Relaxed structures from a DFT study of In on Ga's site at the threading mixed (a+c) dislocation in GaN (P63mc)

They can include metastable forms and reference structures, such as a clean host or a free molecule. Learned potentials proposed many of the starting structures, and made any amorphous part.

The defect in the dipole's cell (Ga335InN336), relaxed in r2SCAN:
672
Lattice="19.2073 -19.3712 2.4399 18.9034 19.3712 -3.2153 0 0 10.3674" pbc="T T T"
N 16.968 11.972 -1.866
N 21.712 9.213 -1.776
N 20.175 11.982 -1.757
N 23.339 11.995 -1.793
N 15.558 14.791 -1.835
N 18.744 14.768 -1.655
Ga 13.675 10.161 -1.558
N 21.93 14.762 -1.635
Ga 28.041 7.45 -1.506
Ga 26.45 10.163 -1.372
N 20.637 17.537 -1.429
N 17.459 17.574 -1.434
Ga 16.899 10.105 -1.275
Ga 15.361 12.93 -1.318
Ga 24.912 7.426 -1.201
Ga 23.3 10.159 -1.18
Ga 24.94 12.915 -1.186
Ga 26.617 4.719 -1.125
Ga 18.55 7.344 -1.14
Ga 21.758 7.387 -1.085
Ga 20.117 10.13 -1.149
Ga 18.58 12.897 -1.129
Ga 21.778 12.907 -1.089
Ga 17.161 15.693 -1.002
Ga 20.336 4.61 -0.912
Ga 23.51 4.647 -0.937
Ga 20.369 15.672 -0.937
Ga 28.585 2.095 -0.791
Ga 25.456 1.914 -0.693
Ga 19.091 18.453 -0.71
Ga 35.345 0.989 -0.617
Ga 32.197 1.28 -0.615
Ga 19.141 1.821 -0.622
Ga 22.3 1.865 -0.631
Ga 30.309 -0.502 -0.48
N 32.565 4.785 -0.371
Ga 24.214 -0.888 -0.323
Ga 27.349 -0.802 -0.338
N 7.081 4.64 -0.281
Ga 12.851 0.537 -0.126
Ga 34.17 3.792 -0.111
N 10.353 4.574 -0.114
N 8.861 7.395 -0.065
N 31.153 -4.458 0.024
Ga 26.182 -3.633 0.016
Ga 9.883 0.839 0.031
Ga 6.734 0.911 0.039
Ga 3.572 0.92 0.052
N 10.524 10.209 0.095
Ga 29.396 -3.537 0.201
N 12.118 7.322 0.217
Ga 16.79 -3.8 0.317
Ga 5.445 3.695 0.263
Ga 8.654 3.663 0.33
N 29.557 4.798 0.271
N 13.715 4.406 0.401
N 27.98 7.471 0.434
N 13.725 10.172 0.416
Ga 7.21 6.468 0.452
Ga 11.926 3.573 0.556
Ga 10.427 6.411 0.638
N 15.329 7.278 0.589
N 26.405 10.184 0.572
Ga 31.229 -6.322 0.703
N 12.202 -4.772 0.725
Ga 31.192 4.073 0.722
N 24.89 7.42 0.745
N 16.919 10.117 0.691
N 15.384 12.969 0.655
Ga 15.396 -6.587 0.833
N 26.591 4.694 0.817
N 18.566 7.327 0.823
N 20.116 10.133 0.808
N 23.278 10.167 0.771
N 18.578 12.916 0.832
N 24.896 12.946 0.763
N 10.642 -7.436 0.883
N 17.13 4.501 0.928
Ga 29.607 6.605 0.886
N 21.759 7.374 0.869
Ga 12.081 9.202 0.863
N 21.753 12.928 0.865
N 33.499 -1.541 1.007
N 20.363 4.579 1.048
N 23.521 4.623 1.014
Ga 13.673 6.285 1.015
N 17.154 15.73 0.965
N 20.335 15.706 1.02
Ga 13.842 -9.269 1.073
In 32.916 -3.596 1.138
Ga 28.018 9.274 1.061
Ga 13.714 12.038 1.07
N 7.55 -7.387 1.235
Ga 13.844 -4.063 1.185
N 28.639 2.017 1.158
Ga 15.28 9.167 1.188
N 19.052 18.497 1.244
Ga 12.275 -6.584 1.334
N 9.226 -4.666 1.266
N 35.367 1.049 1.341
N 32.222 1.394 1.321
N 19.169 1.777 1.337
N 22.332 1.832 1.327
N 25.491 1.878 1.266
Ga 26.5 6.536 1.315
Ga 24.878 9.251 1.341
N 30.297 -0.509 1.443
N 16.012 1.632 1.353
Ga 28.192 3.845 1.41
Ga 16.953 6.396 1.404
Ga 18.513 9.195 1.404
Ga 16.943 11.977 1.351
Ga 23.341 11.992 1.44
Ga 15.486 14.804 1.42
Ga 10.691 -9.239 1.499
N 6.162 -4.608 1.494
Ga 20.191 6.448 1.549
Ga 23.37 6.48 1.52
Ga 21.717 9.224 1.455
Ga 20.161 11.975 1.469
N 11.203 -1.986 1.563
N 24.24 -0.924 1.631
N 27.365 -0.839 1.61
Ga 15.611 3.504 1.59
Ga 18.718 14.745 1.564
Ga 21.91 14.746 1.594
N 8.06 -1.85 1.682
N 14.764 -1.368 1.704
N 17.903 -1.06 1.723
N 21.08 -0.967 1.662
Ga 18.812 3.649 1.745
Ga 25.135 3.736 1.684
Ga 9.164 -6.504 1.778
Ga 10.83 -3.824 1.848
N 4.9 -1.832 1.759
Ga 35.156 -0.837 1.759
N 12.834 0.567 1.804
Ga 21.998 3.697 1.77
N 34.144 3.882 1.823
Ga 17.441 17.54 1.786
Ga 20.609 17.514 1.798
N 23.023 -3.712 1.941
Ga 32.118 -0.526 1.897
N 19.87 -3.752 2.019
N 26.219 -3.67 1.975
N 3.597 0.943 2.007
N 6.759 0.939 1.993
N 9.899 0.881 1.982
Ga 23.968 0.951 2.046
Ga 27.149 1.043 1.988
Ga 30.348 1.497 2.032
N 23.072 -14.724 2.124
Ga 7.768 -3.709 2.133
N 29.437 -3.515 2.122
Ga 17.671 0.826 2.105
Ga 20.807 0.908 2.079
Ga 33.852 2.03 2.132
N 19.904 -14.717 2.194
N 21.621 -6.488 2.187
N 24.814 -6.46 2.166
N 5.471 3.719 2.221
N 21.631 -11.979 2.271
N 24.829 -11.969 2.251
N 23.269 -9.225 2.259
N 26.487 -9.197 2.316
N 28.056 -6.393 2.315
N 16.769 -3.884 2.254
Ga 4.635 -3.692 2.253
Ga 29.04 -1.65 2.346
Ga 14.655 0.574 2.25
N 8.686 3.698 2.293
N 16.785 -14.652 2.389
N 18.475 -11.966 2.435
N 20.093 -9.246 2.359
N 18.472 -6.539 2.372
Ga 19.555 -1.885 2.439
Ga 22.715 -1.84 2.382
Ga 25.879 -1.787 2.373
Ga 12.88 -1.404 2.406
Ga 9.707 -1.004 2.385
N 7.232 6.486 2.412
Ga 19.613 -18.448 2.529
Ga 16.392 -2.037 2.533
Ga 3.352 -0.923 2.489
Ga 6.524 -0.931 2.45
N 11.96 3.595 2.515
N 31.061 3.772 2.541
N 16.936 -9.256 2.621
N 10.463 6.428 2.604
Ga 21.478 -15.682 2.726
N 31.358 -6.289 2.699
Ga 21.487 -4.623 2.687
Ga 24.658 -4.583 2.661
Ga 11.565 1.698 2.714
Ga 2.049 1.848 2.735
Ga 8.387 1.816 2.724
Ga 5.215 1.85 2.711
Ga 18.341 -15.67 2.842
N 15.334 -11.934 2.756
Ga 23.236 -7.371 2.841
N 15.338 -6.56 2.772
Ga 27.918 -4.481 2.775
N 29.542 6.545 2.824
N 12.118 9.194 2.835
Ga 20.064 -12.916 2.944
Ga 23.224 -12.907 2.853
Ga 21.696 -10.153 2.938
Ga 24.874 -10.125 2.909
Ga 26.441 -7.324 2.893
Ga 18.386 -4.685 2.858
Ga 7.1 4.612 2.941
Ga 32.67 4.692 2.879
Ga 28.082 -10.113 3.032
N 13.785 -9.239 3.013
Ga 20.087 -7.41 2.95
N 13.726 -3.78 3.003
N 13.735 6.295 2.994
N 27.968 9.246 3.002
N 13.724 12.057 3.042
Ga 18.552 -10.161 3.12
Ga 29.674 -7.269 3.134
Ga 10.36 4.529 3.099
Ga 16.939 -12.881 3.182
N 12.202 -11.893 3.204
Ga 16.967 -7.44 3.235
Ga 8.848 7.376 3.151
N 15.31 9.166 3.16
N 12.213 -6.527 3.273
Ga 15.316 -4.722 3.329
N 33.148 -3.513 3.315
N 28.094 3.748 3.349
N 26.445 6.49 3.259
N 24.85 9.233 3.288
Ga 10.485 10.184 3.304
N 16.962 11.989 3.317
Ga 15.412 -10.142 3.45
N 10.635 -9.206 3.44
N 16.979 6.376 3.37
Ga 12.079 7.295 3.427
N 18.527 9.191 3.365
N 21.711 9.213 3.408
N 20.174 11.983 3.427
N 23.339 11.995 3.39
N 15.506 14.839 3.397
Ga 31.481 -4.496 3.493
N 15.54 3.518 3.526
Ga 29.695 4.752 3.518
N 20.181 6.424 3.506
N 23.337 6.447 3.471
N 18.743 14.767 3.526
N 21.929 14.762 3.548
Ga 13.829 -12.801 3.6
N 25.069 3.68 3.63
Ga 13.757 4.415 3.639
Ga 13.681 10.156 3.632
Ga 13.838 -7.445 3.671
N 9.104 -6.463 3.722
N 35.119 -0.805 3.712
N 18.768 3.619 3.703
N 21.947 3.654 3.724
Ga 28.039 7.452 3.677
N 17.465 17.576 3.745
N 10.735 -3.74 3.784
N 32.094 -0.549 3.832
Ga 15.297 7.285 3.801
Ga 26.45 10.164 3.812
N 20.637 17.537 3.755
Ga 12.264 -10.106 3.871
N 27.088 0.977 3.95
Ga 16.897 10.113 3.907
Ga 15.348 12.939 3.869
Ga 12.349 -4.728 3.971
N 20.753 0.859 4.032
N 23.907 0.896 4.002
N 30.29 1.366 3.971
Ga 18.549 7.347 4.043
Ga 24.911 7.426 3.983
Ga 20.117 10.131 4.035
Ga 23.3 10.159 4.004
Ga 24.94 12.916 3.998
Ga 10.707 -7.416 4.127
N 7.702 -3.66 4.079
N 17.622 0.786 4.054
N 33.845 2.102 4.081
Ga 17.085 4.552 4.141
Ga 26.617 4.719 4.06
Ga 21.758 7.387 4.099
Ga 18.58 12.898 4.057
Ga 21.778 12.907 4.095
N 4.584 -3.652 4.205
Ga 33.472 -1.716 4.241
N 14.618 0.547 4.183
Ga 23.51 4.647 4.247
Ga 17.179 15.703 4.189
Ga 20.37 15.672 4.248
N 22.666 -1.892 4.336
N 25.835 -1.845 4.329
N 28.982 -1.756 4.311
N 12.826 -1.328 4.342
N 9.649 -0.952 4.344
Ga 20.336 4.611 4.272
N 19.505 -1.939 4.394
N 3.303 -0.881 4.444
N 6.466 -0.884 4.406
Ga 28.588 2.095 4.395
N 19.635 -18.417 4.484
Ga 7.576 -7.386 4.475
Ga 9.255 -4.691 4.509
N 16.39 -2.115 4.483
Ga 25.459 1.913 4.492
Ga 19.094 18.455 4.475
N 21.44 -4.664 4.639
N 24.637 -4.62 4.621
Ga 35.342 0.985 4.558
Ga 32.205 1.278 4.576
Ga 15.989 1.709 4.576
Ga 19.142 1.821 4.562
Ga 22.302 1.865 4.553
N 21.496 -15.659 4.679
Ga 6.155 -4.623 4.73
Ga 30.317 -0.504 4.695
N 11.502 1.781 4.672
N 2.002 1.89 4.688
N 5.171 1.89 4.666
N 8.347 1.864 4.681
N 18.347 -15.633 4.791
N 23.233 -12.891 4.807
N 23.217 -7.387 4.795
N 18.312 -4.741 4.802
N 27.916 -4.547 4.753
Ga 11.151 -2.073 4.796
Ga 27.364 -0.809 4.846
N 32.568 4.789 4.815
N 20.057 -12.898 4.893
N 21.682 -10.15 4.888
N 24.879 -10.123 4.866
N 20.043 -7.429 4.897
N 26.445 -7.344 4.856
Ga 8.029 -1.884 4.909
Ga 14.736 -1.286 4.942
Ga 17.884 -0.998 4.945
Ga 21.059 -0.928 4.889
Ga 24.22 -0.889 4.86
N 7.08 4.639 4.902
N 28.106 -10.117 4.997
Ga 4.871 -1.854 4.988
N 16.911 -12.855 5.123
N 18.517 -10.159 5.064
N 29.712 -7.299 5.104
Ga 12.851 0.536 5.058
Ga 34.172 3.793 5.073
N 10.353 4.573 5.07
N 8.859 7.391 5.117
Ga 18.102 -17.495 5.249
N 16.9 -7.469 5.178
Ga 23.006 -3.678 5.168
Ga 26.207 -3.631 5.195
Ga 9.884 0.839 5.214
Ga 3.571 0.919 5.236
Ga 6.734 0.911 5.223
N 15.2 -4.812 5.266
Ga 19.86 -3.711 5.252
N 10.518 10.196 5.276
Ga 19.957 -14.751 5.429
Ga 23.107 -14.751 5.353
N 15.357 -10.157 5.391
Ga 21.622 -6.461 5.419
Ga 24.798 -6.431 5.392
N 31.301 -4.423 5.379
Ga 29.477 -3.551 5.415
Ga 5.445 3.694 5.447
N 12.118 7.32 5.401
N 13.762 -12.837 5.54
Ga 21.662 -11.989 5.504
Ga 24.838 -11.978 5.476
Ga 23.275 -9.215 5.488
Ga 26.472 -9.193 5.537
Ga 28.019 -6.38 5.53
Ga 16.792 -3.8 5.501
Ga 8.654 3.662 5.514
N 29.552 4.801 5.456
Ga 16.861 -14.7 5.631
Ga 20.12 -9.237 5.596
N 13.764 -7.478 5.611
Ga 18.495 -6.51 5.613
N 13.716 4.405 5.585
Ga 7.208 6.466 5.636
N 27.979 7.472 5.618
N 13.721 10.174 5.604
Ga 18.528 -11.983 5.674
Ga 11.927 3.572 5.74
N 12.202 -10.134 5.811
Ga 10.427 6.409 5.821
N 15.328 7.279 5.774
N 26.405 10.184 5.756
N 15.377 12.954 5.831
Ga 16.984 -9.265 5.862
Ga 31.27 -6.333 5.925
N 12.202 -4.771 5.908
Ga 31.188 4.084 5.901
N 24.89 7.419 5.929
N 16.919 10.116 5.872
N 24.895 12.946 5.947
Ga 15.401 -11.969 5.997
Ga 15.397 -6.587 6.017
N 26.592 4.691 6.001
N 18.566 7.326 6.006
Ga 12.079 9.2 6.046
N 20.115 10.134 5.993
N 23.278 10.167 5.954
N 18.574 12.917 6.017
N 21.751 12.928 6.048
N 10.642 -7.436 6.067
N 17.13 4.501 6.112
Ga 29.605 6.608 6.071
N 21.759 7.374 6.053
N 17.15 15.735 6.143
N 33.493 -1.649 6.207
N 20.363 4.579 6.232
N 23.522 4.622 6.199
Ga 13.672 6.284 6.199
Ga 28.017 9.275 6.244
N 20.332 15.705 6.204
Ga 13.843 -9.268 6.256
N 28.645 2.011 6.345
Ga 13.692 12.053 6.255
Ga 12.27 -11.929 6.447
N 7.55 -7.387 6.418
N 9.226 -4.666 6.449
Ga 13.845 -4.063 6.369
Ga 15.277 9.169 6.371
N 19.052 18.497 6.429
Ga 12.275 -6.584 6.517
Ga 33.177 -3.526 6.477
N 35.362 1.039 6.517
N 32.237 1.346 6.514
N 16.013 1.632 6.537
N 19.169 1.777 6.521
N 22.333 1.832 6.51
N 25.495 1.874 6.45
Ga 26.5 6.535 6.499
Ga 24.878 9.25 6.525
Ga 16.939 11.972 6.535
N 30.297 -0.529 6.621
Ga 28.192 3.84 6.595
Ga 16.953 6.396 6.588
Ga 18.512 9.194 6.587
Ga 21.717 9.224 6.638
Ga 23.341 11.992 6.624
Ga 15.478 14.784 6.579
Ga 10.691 -9.238 6.683
N 6.162 -4.608 6.678
N 11.203 -1.986 6.746
Ga 20.191 6.448 6.733
Ga 23.371 6.479 6.704
Ga 20.16 11.976 6.653
N 21.082 -0.967 6.846
N 24.244 -0.926 6.815
N 27.375 -0.855 6.797
Ga 15.61 3.504 6.773
Ga 18.712 14.746 6.752
Ga 21.908 14.746 6.778
N 8.06 -1.85 6.866
N 4.9 -1.832 6.943
N 14.764 -1.368 6.888
N 17.904 -1.06 6.907
Ga 35.158 -0.844 6.928
Ga 18.812 3.649 6.929
Ga 25.136 3.733 6.867
Ga 9.163 -6.504 6.962
Ga 10.831 -3.824 7.032
N 12.834 0.567 6.987
Ga 21.998 3.696 6.954
N 34.144 3.872 7.006
Ga 17.442 17.539 6.974
Ga 20.609 17.514 6.982
N 23.029 -3.712 7.124
Ga 32.114 -0.574 7.071
N 18.053 -17.45 7.202
N 19.872 -3.751 7.203
N 26.233 -3.674 7.156
N 3.597 0.943 7.191
N 6.759 0.939 7.177
N 9.899 0.881 7.166
Ga 23.97 0.95 7.229
Ga 27.154 1.035 7.171
Ga 30.355 1.478 7.212
N 23.071 -14.725 7.307
N 24.814 -6.461 7.349
Ga 7.768 -3.709 7.317
Ga 17.672 0.827 7.289
Ga 20.807 0.908 7.262
Ga 33.852 2.019 7.317
N 19.904 -14.717 7.378
N 24.828 -11.97 7.434
N 23.268 -9.226 7.442
N 21.622 -6.488 7.37
N 16.77 -3.884 7.437
Ga 4.635 -3.691 7.437
N 29.502 -3.565 7.372
Ga 14.655 0.574 7.434
N 5.47 3.719 7.404
N 21.631 -11.979 7.454
N 20.093 -9.246 7.543
N 26.485 -9.201 7.499
N 28.053 -6.407 7.495
Ga 29.048 -1.66 7.537
N 8.686 3.697 7.476
N 16.786 -14.65 7.574
N 18.476 -11.965 7.618
N 18.472 -6.538 7.556
Ga 19.556 -1.885 7.623
Ga 22.716 -1.84 7.565
Ga 25.88 -1.79 7.557
Ga 12.88 -1.404 7.59
Ga 9.707 -1.004 7.568
Ga 6.524 -0.931 7.634
N 7.23 6.484 7.596
Ga 19.613 -18.448 7.711
Ga 16.392 -2.037 7.716
Ga 3.353 -0.923 7.673
N 11.96 3.595 7.699
N 31.066 3.761 7.716
N 16.936 -9.255 7.804
Ga 24.661 -4.585 7.843
N 10.462 6.428 7.788
Ga 21.478 -15.683 7.909
N 15.335 -11.933 7.94
N 31.33 -6.321 7.883
Ga 21.489 -4.623 7.871
Ga 11.565 1.697 7.898
Ga 2.049 1.848 7.919
Ga 5.215 1.85 7.895
Ga 8.387 1.816 7.908
Ga 18.34 -15.671 8.026
Ga 23.223 -12.908 8.036
Ga 23.235 -7.372 8.024
N 15.338 -6.56 7.955
Ga 18.387 -4.684 8.041
Ga 27.904 -4.504 7.961
N 29.544 6.541 8.009
N 12.113 9.194 8.019
Ga 20.063 -12.917 8.127
Ga 21.696 -10.153 8.121
Ga 24.872 -10.128 8.092
Ga 20.087 -7.41 8.134
Ga 26.436 -7.331 8.077
Ga 7.099 4.611 8.124
Ga 32.671 4.687 8.06
Ga 28.079 -10.12 8.215
N 13.785 -9.239 8.196
N 13.726 -3.779 8.186
N 13.734 6.295 8.177
N 27.968 9.244 8.185
N 13.707 12.069 8.23
Ga 18.552 -10.161 8.304
Ga 29.665 -7.289 8.316
Ga 10.359 4.529 8.283
Ga 8.847 7.373 8.335
N 15.306 9.168 8.343
Ga 16.94 -12.88 8.366
N 12.202 -11.893 8.387
Ga 16.967 -7.439 8.419
N 33.108 -3.542 8.43
N 26.445 6.49 8.443
N 12.213 -6.527 8.457
Ga 15.316 -4.721 8.512
Ga 31.29 -4.425 8.46
N 28.095 3.747 8.532
N 18.529 9.186 8.549
N 24.851 9.233 8.471
Ga 10.477 10.179 8.49
Ga 15.413 -10.141 8.634
N 10.635 -9.206 8.624
N 16.978 6.376 8.553
Ga 12.078 7.295 8.61
N 15.539 3.518 8.709
Ga 29.699 4.746 8.7
N 20.181 6.423 8.69
N 23.337 6.447 8.654
Ga 13.83 -12.798 8.784
N 25.068 3.68 8.813
Ga 13.756 4.415 8.822
Ga 13.838 -7.444 8.854
N 9.104 -6.463 8.905
N 35.132 -0.797 8.878
N 18.767 3.619 8.887
N 21.947 3.653 8.907
N 10.735 -3.74 8.967
N 32.078 -0.555 9.004
Ga 15.294 7.286 8.983
Ga 12.264 -10.105 9.055
N 27.082 0.978 9.13
N 30.283 1.36 9.15
Ga 12.35 -4.728 9.154
N 17.622 0.786 9.238
N 20.752 0.859 9.216
N 23.904 0.896 9.185
Ga 10.707 -7.416 9.311
N 7.702 -3.659 9.262
N 33.844 2.097 9.266
Ga 17.083 4.552 9.325
N 4.583 -3.652 9.389
Ga 33.492 -1.666 9.416
N 14.617 0.547 9.367
N 22.661 -1.892 9.519
N 25.825 -1.847 9.512
N 28.965 -1.748 9.489
N 12.825 -1.328 9.525
N 9.648 -0.952 9.528
N 19.503 -1.94 9.577
N 3.303 -0.881 9.627
N 6.466 -0.884 9.59
N 19.635 -18.418 9.668
Ga 7.576 -7.386 9.659
Ga 9.255 -4.691 9.693
N 16.389 -2.115 9.667
N 21.434 -4.665 9.822
N 24.62 -4.622 9.801
Ga 15.988 1.709 9.759
N 5.172 1.891 9.85
N 21.496 -15.659 9.863
Ga 6.155 -4.623 9.914
N 27.863 -4.559 9.92
N 11.502 1.782 9.856
N 2.002 1.89 9.872
N 8.347 1.865 9.864
N 18.345 -15.638 9.975
N 23.232 -12.892 9.991
N 23.212 -7.389 9.979
N 26.435 -7.35 10.04
N 18.309 -4.742 9.986
Ga 11.15 -2.073 9.98
N 20.056 -12.9 10.077
N 21.681 -10.151 10.072
N 24.876 -10.125 10.05
N 20.041 -7.43 10.081
Ga 8.029 -1.884 10.093
Ga 14.735 -1.286 10.126
Ga 17.883 -0.998 10.129
Ga 21.056 -0.927 10.073
N 18.516 -10.16 10.248
N 28.1 -10.123 10.181
Ga 4.871 -1.854 10.171
N 16.91 -12.858 10.307
N 29.686 -7.314 10.29
Ga 18.099 -17.501 10.431
N 16.898 -7.47 10.362
N 15.199 -4.812 10.45
Ga 19.856 -3.711 10.436
Ga 22.997 -3.678 10.352
Ga 23.107 -14.752 10.537
Ga 19.955 -14.754 10.612
N 15.357 -10.159 10.575
Ga 21.619 -6.462 10.603
Ga 24.791 -6.433 10.575
N 13.762 -12.841 10.724
Ga 21.66 -11.99 10.687
Ga 24.837 -11.98 10.66
Ga 23.273 -9.216 10.672
Ga 26.468 -9.196 10.721
Ga 28.003 -6.38 10.716
Ga 16.859 -14.704 10.814
Ga 20.118 -9.238 10.78
N 13.764 -7.479 10.795
Ga 18.493 -6.51 10.797
Ga 18.526 -11.985 10.857
N 12.202 -10.135 10.994
Ga 16.983 -9.266 11.046
Ga 15.4 -11.971 11.182
Ga 12.271 -11.931 11.631
N 18.053 -17.45 12.384
